Relaxed structures: amorphous Al48Y39Hf13 oxide

A learned potential made each cell by melting and quenching, and DFT then relaxed it at 0 K.

A cell of the glass, with its volume free (Al19Hf5O61Y15), relaxed in r2SCAN+rVV10:
100
Lattice="10.6978 0 0 0 10.6978 0 0 0 10.6978" pbc="T T T"
Al 7.89 3.973 0.065
Al 5.247 4.646 0.321
Hf 7.759 0.736 0.41
O 0.564 6.866 0.375
Al 1.554 8.336 0.367
O 6.761 2.663 0.495
O 1.095 3.931 0.953
O 8.378 9.483 0.97
O 1.587 1.044 1.273
O 8.792 4.458 1.441
O 4.93 8.331 1.435
O 3.884 3.354 1.46
O 6.128 0.423 1.562
Y 10.512 10.497 1.749
O 9.062 1.545 1.783
O 5.81 5.128 1.937
O 9.038 7.265 1.874
O 1.263 8.732 2.039
Al 2.432 4.12 2.075
Y 5.654 2.421 2.545
Y 10.196 3.217 2.545
O 2.444 5.748 2.645
Al 8.262 8.582 2.792
Hf 5.102 9.91 2.804
Al 2.18 1.168 2.896
Y 4.377 6.728 3.008
Y 0.511 6.876 2.958
O 3.853 0.882 3.219
O 1.764 2.906 3.232
Y 7.765 5.493 3.157
O 6.627 8.759 3.491
O 9.013 9.999 3.507
O 1.004 0.215 3.767
O 9.953 5.144 3.821
O 3.843 8.721 3.838
O 6.898 3.486 4.045
O 6.095 0.55 4.3
O 8.445 7.371 4.368
O 6.048 6.259 4.473
Al 7.752 10.611 4.625
O 10.409 2.849 4.816
O 3.635 3.254 4.914
O 0.809 8.016 4.912
Al 1.801 3.208 5.007
Al 1.219 9.766 5.101
Al 6.824 7.8 5.179
O 3.467 6.545 5.305
O 8.442 1.307 5.472
Al 7.475 2.785 5.57
Al 10.103 4.586 5.554
Al 3.705 8.359 5.583
Y 4.19 1.196 5.694
Y 4.956 4.728 5.666
Al 10.265 1.338 5.77
O 1.227 4.626 5.81
O 1.574 1.699 5.933
O 7.748 9.383 5.896
O 2.804 9.926 5.931
O 5.396 8.441 6.074
O 10.529 10.25 6.137
Y 9.563 8.061 6.208
O 8.483 4.049 6.252
O 6.003 2.766 6.581
O 10.013 5.987 6.785
Y 1.669 6.579 6.817
O 7.091 7.071 7.038
O 5.004 0.067 7.457
Al 5.224 7.344 7.522
O 3.459 7.986 7.483
O 10.282 1.509 7.568
Al 1.665 1.892 7.681
O 3.389 2.213 7.705
O 4.846 5.61 7.695
O 0.615 8.365 7.763
Y 6.905 9.653 7.903
Y 8.008 5.355 7.999
Hf 10.564 10.078 8.432
Hf 3.444 9.908 8.471
O 1.736 0.291 8.568
Y 5.424 2.014 8.692
O 2.074 5.485 8.685
O 8.851 8.973 8.728
Al 3.736 5.212 9.008
Al 10.029 2.203 9.138
O 1.008 2.858 9.096
O 5.481 8.326 9.06
O 7.139 0.703 9.185
O 9.064 3.595 9.459
O 9.163 6.263 9.579
O 4.284 3.701 9.732
O 4.1 0.561 9.882
O 6.695 4.907 9.894
Y 0.335 5.021 9.912
O 9.726 0.771 10.047
O 3 8.636 10.147
Y 2.689 2.102 10.439
O 0.239 9.291 10.372
O 4.263 6.122 10.478
Al 4.559 7.867 10.514
Hf 9.403 7.905 10.587

A cell of the glass, with its volume free (Al19Hf5O61Y15), relaxed in r2SCAN+rVV10:
100
Lattice="10.6202 0 0 0 10.6202 0 0 0 10.6202" pbc="T T T"
Y 5.958 8.592 0.037
Al 10.564 8.918 0.024
Y 7.565 4.494 0.151
O 3.918 1.523 0.439
O 7.666 6.776 0.439
O 0.499 0.941 0.531
Al 4.709 3.118 0.469
O 4.709 6.881 0.563
O 2.195 6.053 0.651
Al 2.275 4.295 0.923
Hf 10.322 2.769 1.095
O 4.14 9.576 1.145
O 8.314 1.439 1.296
O 0.982 9.062 1.498
O 6.137 3.642 1.586
Y 3.021 7.761 1.787
Al 4.236 0.572 1.903
O 8.807 3.953 1.923
O 3.558 3.623 1.989
Al 0.682 0.162 2.204
O 0.983 3.969 2.211
Al 7.887 7.154 2.169
O 7.215 8.81 2.431
O 2.604 0.552 2.811
O 5.517 1.378 2.812
Hf 7.436 2.48 2.83
O 9.502 6.933 2.807
O 0.154 1.703 2.977
Y 5.107 4.856 3.118
O 6.831 6.222 3.201
O 9.889 9.863 3.197
O 4.111 6.819 3.52
Al 8.155 9.806 3.592
Y 2.274 2.749 3.674
Y 10.046 4.85 3.666
Hf 0.268 8.093 3.689
O 1.224 6.215 3.848
O 2.24 8.539 3.759
O 7.815 0.841 4.137
O 8.627 3.252 4.427
O 6.218 3.496 4.513
Y 5.947 7.874 4.519
O 4.907 9.846 4.476
O 3.43 4.507 4.623
Al 2.801 6.214 4.592
Hf 2.921 10.135 4.725
Y 5.672 1.297 5.092
Y 9.959 1.492 5.138
O 0.708 3.402 5.067
O 7.861 8.888 5.097
O 1.042 10.607 5.196
O 3.386 1.439 5.404
Al 7.553 4.277 5.623
O 0.039 7.882 5.628
O 8.959 5.473 5.654
O 6.395 5.676 6.218
O 3.224 6.559 6.235
Al 9.929 6.58 6.583
Al 0.951 3.88 6.728
Y 4.363 4.587 6.675
O 3.143 9.263 6.712
O 5.441 8.138 6.752
O 6.272 0.077 6.938
O 9.788 0.102 6.993
O 5.032 2.559 6.98
Y 0.871 9.379 7.1
Al 3.247 1.823 7.218
O 7.565 3.241 7.177
Y 8.084 9.471 7.226
O 2.546 3.477 7.289
O 0.534 5.498 7.253
O 10.27 2.935 7.452
Al 4.81 9.76 7.457
Al 6.249 6.785 7.593
Al 3.652 7.551 7.636
O 9.513 7.748 7.863
O 1.852 0.947 7.976
Al 8.891 3.719 8.233
O 4.303 0.717 8.28
Hf 6.264 1.679 8.445
O 4.854 6.1 8.409
O 7.139 7.817 8.717
O 8.207 1.015 8.84
O 8.605 5.392 8.841
Y 10.512 1.227 8.883
O 2.543 6.897 8.879
O 4.348 8.833 8.938
O 0.912 9.588 9.331
Al 8.653 7.134 9.447
Y 0.803 5.743 9.453
O 6.031 3.122 9.777
Y 2.966 10.532 9.818
O 9.172 3.132 9.923
Al 3.776 6.046 9.95
O 6.277 0.109 10.109
O 3.676 4.304 10.226
O 1.017 3.684 10.378
O 10.193 7.221 10.363
Al 7.959 0.401 10.525
O 8.911 9.542 10.484

A cell of the glass, with its volume free (Al18Hf5O61Y16), relaxed in r2SCAN+rVV10:
100
Lattice="10.7479 0 0 0 10.7479 0 0 0 10.7479" pbc="T T T"
O 6.518 1.584 0.103
Hf 1.099 10.62 0.189
O 3.091 0.757 0.319
O 1.616 6.906 0.416
O 1.89 3.794 0.451
O 4.49 8.565 0.474
Hf 6.401 7.346 0.693
O 8.536 7.516 0.713
Al 8.122 1.353 0.752
O 10.257 5.19 0.757
O 10.54 9.121 0.768
Y 5.489 10.496 0.806
O 8.98 2.791 1.095
O 4.812 6.149 1.352
O 7.455 5.527 1.526
O 4.614 3.463 1.712
Al 0.96 7.862 1.747
O 2.001 9.365 1.828
Y 0.19 3.257 1.891
Al 9.172 6.051 1.895
O 0.897 1.062 1.953
Y 3.135 2.05 2.123
O 7.835 0.404 2.23
O 6.325 8.654 2.355
Y 3.87 7.897 2.518
O 10.254 7.254 2.623
Y 8.859 9.075 2.594
O 5.137 0.907 2.806
Y 5.724 4.791 2.945
O 1.997 7.13 3.134
Al 1.414 10.53 3.061
Al 6.787 1.325 3.334
O 9.609 4.79 3.261
O 7.167 3.016 3.37
O 1.806 3.531 3.41
O 2.894 0.375 3.666
O 0.021 9.79 3.766
O 5.348 6.743 4.118
Al 8.478 3.822 4.193
O 8.045 7.872 4.158
Al 6.308 8.283 4.222
Al 4.551 0.148 4.414
Y 0.522 6.122 4.355
O 4.617 9.107 4.429
O 6.56 0.392 4.806
O 4.774 3.965 4.859
O 9.282 2.638 5.173
Y 2.784 3.146 5.282
O 7.588 4.859 5.34
O 1.149 1.373 5.41
Al 10.645 9.388 5.456
O 10.36 7.729 5.667
O 2.219 6.126 5.846
O 3.906 1.006 5.85
Al 10.243 1.404 5.901
Y 4.09 7.169 5.945
O 9.324 10.567 5.858
Al 6.012 4.294 6.024
O 6.76 8.779 6.098
Al 7.507 10.462 6.124
Al 2.316 0.466 6.364
O 10.22 5.307 6.376
Y 8.456 6.995 6.365
O 1.374 9.688 6.458
O 1.874 3.813 7.048
O 5.512 5.702 7.001
O 6.584 3.104 7.158
Y 8.891 3.68 7.217
Hf 1.113 5.667 7.507
O 10.277 1.882 7.574
O 7.139 0.345 7.709
O 4.127 8.296 7.74
O 2.303 0.922 8.044
Al 1.177 9.263 8.191
O 8.064 5.462 8.28
O 1.195 7.532 8.328
O 8.368 8.253 8.255
Y 6.116 9.041 8.329
Al 6.336 5.508 8.543
Hf 6.228 1.937 8.837
O 10.53 10.069 8.913
Y 1.698 2.895 8.952
Al 9.734 1.127 9.09
O 8.385 2.471 9.131
O 0.099 4.631 9.085
O 5.106 0.054 9.233
O 4.104 2.451 9.229
Al 3.492 0.641 9.316
O 2.598 5.382 9.257
O 5.76 6.847 9.532
O 2.322 9.666 9.524
Y 3.241 7.58 9.647
O 6.204 4.139 9.663
Hf 8.981 8.957 9.994
O 0.371 1.595 10.144
O 8.873 0.222 10.406
Y 8.468 4.32 10.367
O 6.981 9.176 10.449
Al 1.08 5.329 10.531
Y 4.215 4.361 10.612

A cell of the glass, with its volume free (Al19Hf5O61Y15), relaxed in r2SCAN+rVV10:
100
Lattice="10.6423 0 0 0 10.6423 0 0 0 10.6423" pbc="T T T"
Y 5.763 6.701 0.107
O 0.403 9.054 0.059
O 1.752 3.982 0.233
O 7.258 8.556 0.245
O 6.279 4.405 0.366
O 8.735 5.519 0.799
Hf 3.925 9.669 0.75
Al 1.842 5.64 0.928
O 7.027 1.047 1.09
O 4.047 3.133 1.113
Al 8.707 1.834 1.322
O 10.602 2.15 1.27
Al 10.086 9.813 1.32
Y 2.171 1.745 1.49
O 3.52 5.971 1.533
O 5.084 8.291 1.732
O 4.142 0.479 2.044
O 9.598 8.12 1.981
O 6.559 6.273 2.125
O 0.711 5.651 2.228
O 8.977 0.238 2.327
O 2.606 8.657 2.258
Al 7.943 5.085 2.369
Al 3.786 7.415 2.519
O 8.467 3.248 2.557
Y 5.066 4.473 2.64
Y 7.298 8.39 2.585
O 0.723 10.305 2.728
Al 10.363 6.885 3.028
Al 5.218 0.566 3.447
Y 0.002 3.601 3.364
O 1.905 2.363 3.527
O 9.095 5.809 3.591
Al 9.988 0.195 3.736
O 5.36 2.353 3.707
Al 1.614 9.079 3.688
O 6.532 10.135 3.8
O 6.863 4.71 4.008
O 3.566 4.4 4.168
O 3.887 7.126 4.18
O 0.869 7.51 4.218
O 9.855 1.716 4.592
Y 7.572 2.698 4.586
O 7.241 7.584 4.644
O 9.556 9.437 4.667
O 4.047 0.441 4.752
Hf 3.496 2.496 4.781
Al 7.931 5.816 5.114
O 0.719 4.492 5.203
Y 2.354 5.894 5.227
O 1.789 9.641 5.37
Y 5.329 7.394 5.729
Y 7.723 9.737 5.713
O 8.732 4.119 5.812
O 7.135 1.203 6.128
Al 3.251 10.351 6.152
O 9.107 6.636 6.336
O 2.401 1.393 6.476
O 4.227 3.235 6.541
Y 0.053 8.366 6.544
O 6.711 5.858 6.553
Y 0.174 1.496 6.651
O 4.175 8.933 6.744
Hf 10.273 4.886 6.944
O 3.816 6.22 6.965
O 9.565 10.182 7.114
O 1.153 6.399 7.18
O 6.721 8.407 7.37
O 4.405 0.508 7.653
Al 3.596 2.038 7.658
O 0.703 3.349 7.692
Al 7.856 6.96 7.729
Al 7.375 1.708 7.769
Y 5.335 4.713 7.804
O 9.077 1.895 8.097
O 1.732 8.84 8.244
Hf 5.333 9.553 8.364
O 6.433 2.953 8.479
Hf 2.668 7.019 8.531
O 9.216 7.872 8.49
O 7.275 0.126 8.717
Al 9.289 0.181 8.752
O 0.436 0.703 8.898
O 9.456 4.882 8.921
O 7.073 5.987 9.087
O 3.741 2.713 9.214
O 3.963 5.468 9.511
Al 1.3 9.966 9.53
O 4.211 8.244 9.555
Y 10.484 2.977 9.7
Al 7.949 4.611 10.088
O 1.462 6.571 10.128
O 5.377 10.489 10.244
Al 3.415 3.984 10.316
Y 9.848 7.147 10.338
Y 5.789 2.296 10.529
O 8.406 2.901 10.501
O 9.06 10.613 10.521
O 2.481 0.11 10.56
Al 7.252 10.305 10.581

A cell of the glass, with its volume free (Al19Hf5O61Y15), relaxed in r2SCAN+rVV10:
100
Lattice="10.6353 0 0 0 10.6353 0 0 0 10.6353" pbc="T T T"
Y 1.707 0.237 0.447
O 4.066 0.993 0.378
Al 2.018 3.578 0.528
O 7.573 9.237 0.526
Y 5.963 7.45 0.584
Y 8.965 0.135 0.896
O 0.42 6.774 0.875
Y 5.446 3.105 1.194
O 6.81 1.147 1.302
Y 9.134 7.674 1.423
Y 8.685 3.597 1.479
O 5.259 9.606 1.55
O 0.175 3.998 1.581
Al 3.595 9.072 1.565
O 2.389 5.042 1.74
O 5.561 5.423 1.691
O 1.799 2.196 1.819
O 3.706 7.391 1.867
Al 0.744 5.626 2.134
O 2.57 10.186 2.353
O 7.096 7.395 2.48
O 10.122 9.45 2.483
Al 6.21 0.031 2.565
O 9.534 1.789 2.729
O 8.783 5.548 2.758
Al 6.932 5.575 2.845
O 6.962 3.709 2.863
Al 0.453 2.749 2.975
Y 3.961 5.562 3.228
O 4.463 3.253 3.253
Y 3.176 1.376 3.452
O 7.523 9.961 3.483
O 0.492 6.753 3.554
O 5.63 1.073 3.877
Al 6.082 2.828 4.167
O 0.096 4.259 4.183
Al 9.731 5.836 4.266
Hf 0.193 8.797 4.252
Hf 8.568 0.82 4.387
O 1.344 2.128 4.409
O 6.142 6.071 4.389
Hf 6.835 8.052 4.359
O 8.949 7.746 4.484
O 5.035 9.077 4.658
O 7.881 2.604 4.88
O 2.043 9.471 4.945
O 10.209 0.023 4.984
O 3.151 6.84 4.987
Al 3.455 8.514 5.322
O 2.91 4.107 5.366
Al 1.118 3.685 5.547
O 3.534 1.301 5.766
O 5.635 3.2 5.881
O 9.062 5.722 5.902
O 7.529 0.297 6.228
Y 5.313 0.11 6.274
Y 1.246 0.564 6.343
Al 3.938 2.966 6.278
Al 2.873 5.672 6.258
Al 8.952 7.492 6.414
O 7.191 7.993 6.365
O 10.506 8.421 6.368
Y 7.754 4.085 6.486
O 0.603 2.625 6.838
O 1.233 5.277 6.77
O 4.041 8.805 7.014
O 4.269 5.692 7.246
Al 8.405 0.712 7.68
O 10.061 0.232 7.824
Y 5.608 7.315 7.769
O 8.326 2.522 7.936
O 3.707 3.027 7.976
O 6.983 5.486 8.093
O 1.865 9.907 8.16
O 9.077 7.51 8.253
Al 0.696 5.623 8.427
O 4.338 0.401 8.52
Hf 0.103 8.914 8.465
O 9.715 4.9 8.659
Al 3.521 9.451 8.687
O 1.274 7.24 8.789
Y 10.623 2.805 8.875
Y 5.069 4.48 8.96
Al 8.416 6.033 9.043
O 7.535 0.478 9.203
O 5.371 8.899 9.329
Al 3.742 1.975 9.444
O 5.732 2.194 9.551
Al 7.55 2.352 9.582
O 1.454 4.644 9.721
O 1.841 2.009 9.814
O 4.603 6.434 9.751
Hf 5.804 0.035 10.237
O 10.522 9.711 10.336
O 9.195 2.116 10.459
O 7.207 3.838 10.526
O 2.981 9.038 10.463
O 3.741 3.586 10.572
O 7.93 6.512 10.619
Y 2.513 6.666 10.615

A cell of the glass, with its volume free (Al19Hf5O61Y15), relaxed in r2SCAN+rVV10:
100
Lattice="10.6968 0 0 0 10.6968 0 0 0 10.6968" pbc="T T T"
O 0.989 4.391 0.106
O 1.346 1.534 0.243
Y 3.158 3.094 0.634
Al 0.794 8.327 0.62
O 4.576 10.108 0.644
Hf 8.769 10.111 0.553
O 5.57 2.321 0.737
Y 8.328 6.624 0.736
Hf 7.579 2.941 0.905
O 3.5 5.193 0.885
Hf 0.092 2.89 1.133
O 7.099 4.823 1.224
O 10.443 7.117 1.446
Al 5.026 0.806 1.563
O 10.529 9.612 1.638
O 2.242 8.169 1.689
Y 2.052 10.589 1.725
O 8.366 1.066 1.833
Y 1.661 5.883 1.822
Y 5.251 5.915 1.766
O 7.912 8.796 1.935
O 3.467 1.514 2.218
O 9.186 3.554 2.347
O 1.507 3.767 2.477
O 5.158 7.942 2.642
O 0.426 1.476 2.675
O 8.696 6.333 2.988
Al 3.45 8.135 2.97
O 5.736 0.496 3.119
Al 9.47 1.103 3.168
Hf 9.499 8.21 3.263
O 5.074 4.428 3.414
O 3.181 6.404 3.418
Al 8.981 4.751 3.683
O 3.021 9.667 3.733
Y 6.411 9.256 3.784
O 9.286 10.3 4.099
Hf 0.954 2.884 4.281
Al 3.634 4.997 4.398
O 0.408 7.819 4.43
Y 3.983 1.235 4.472
O 10.568 4.71 4.506
O 9.636 2.056 4.681
O 2.956 3.399 4.71
Al 6.03 4.039 4.833
O 7.623 4.711 4.842
O 8.105 8.157 4.787
O 1.735 0.961 5.041
O 5.807 2.424 5.371
Y 1.492 9.411 5.475
Al 9.355 0.583 5.608
O 5.368 7.765 5.594
O 4.927 5.127 5.841
O 5.44 10.494 5.775
O 2.598 5.796 5.871
Y 0.396 6.272 6.07
Y 7.186 6.647 6.058
Al 3.968 6.868 6.331
O 1.045 3.051 6.362
Al 6.309 1.176 6.462
O 3.249 8.538 6.478
O 10.634 0.022 6.612
O 7.996 0.754 6.678
Al 1.435 1.278 6.874
O 3.31 1.777 6.918
Al 5.25 9.096 6.856
Y 3.216 3.964 7.159
O 9.127 6.504 7.181
O 0.645 8.139 7.331
O 6.866 8.672 7.639
O 9.095 3.651 7.721
Al 0.099 3.451 7.752
Y 9.181 8.762 7.999
O 2.091 0.028 8.123
O 5.721 1.479 8.079
O 0.977 4.949 8.091
O 6.826 5.603 8.069
O 4.136 6.719 8.111
Al 3.865 0.74 8.283
Al 8.491 5.195 8.301
O 0.476 1.915 8.445
O 4.507 9.742 8.398
Y 2.449 8.445 8.617
Y 8.461 1.639 8.75
O 4.606 4.18 9.041
Al 5.371 5.812 9.037
Al 0.906 0.481 9.503
Al 5.436 2.611 9.471
O 9.877 10.569 9.489
O 7.118 3.157 9.627
O 3.776 1.821 9.657
Al 0.465 5.605 9.652
O 9.398 5.616 9.755
Y 5.994 9.112 9.945
O 1.268 7.086 10.056
O 8.437 8.42 10.056
O 7.283 0.243 10.183
O 1.527 9.664 10.347
O 5.871 6.849 10.422
O 9.325 2.561 10.564
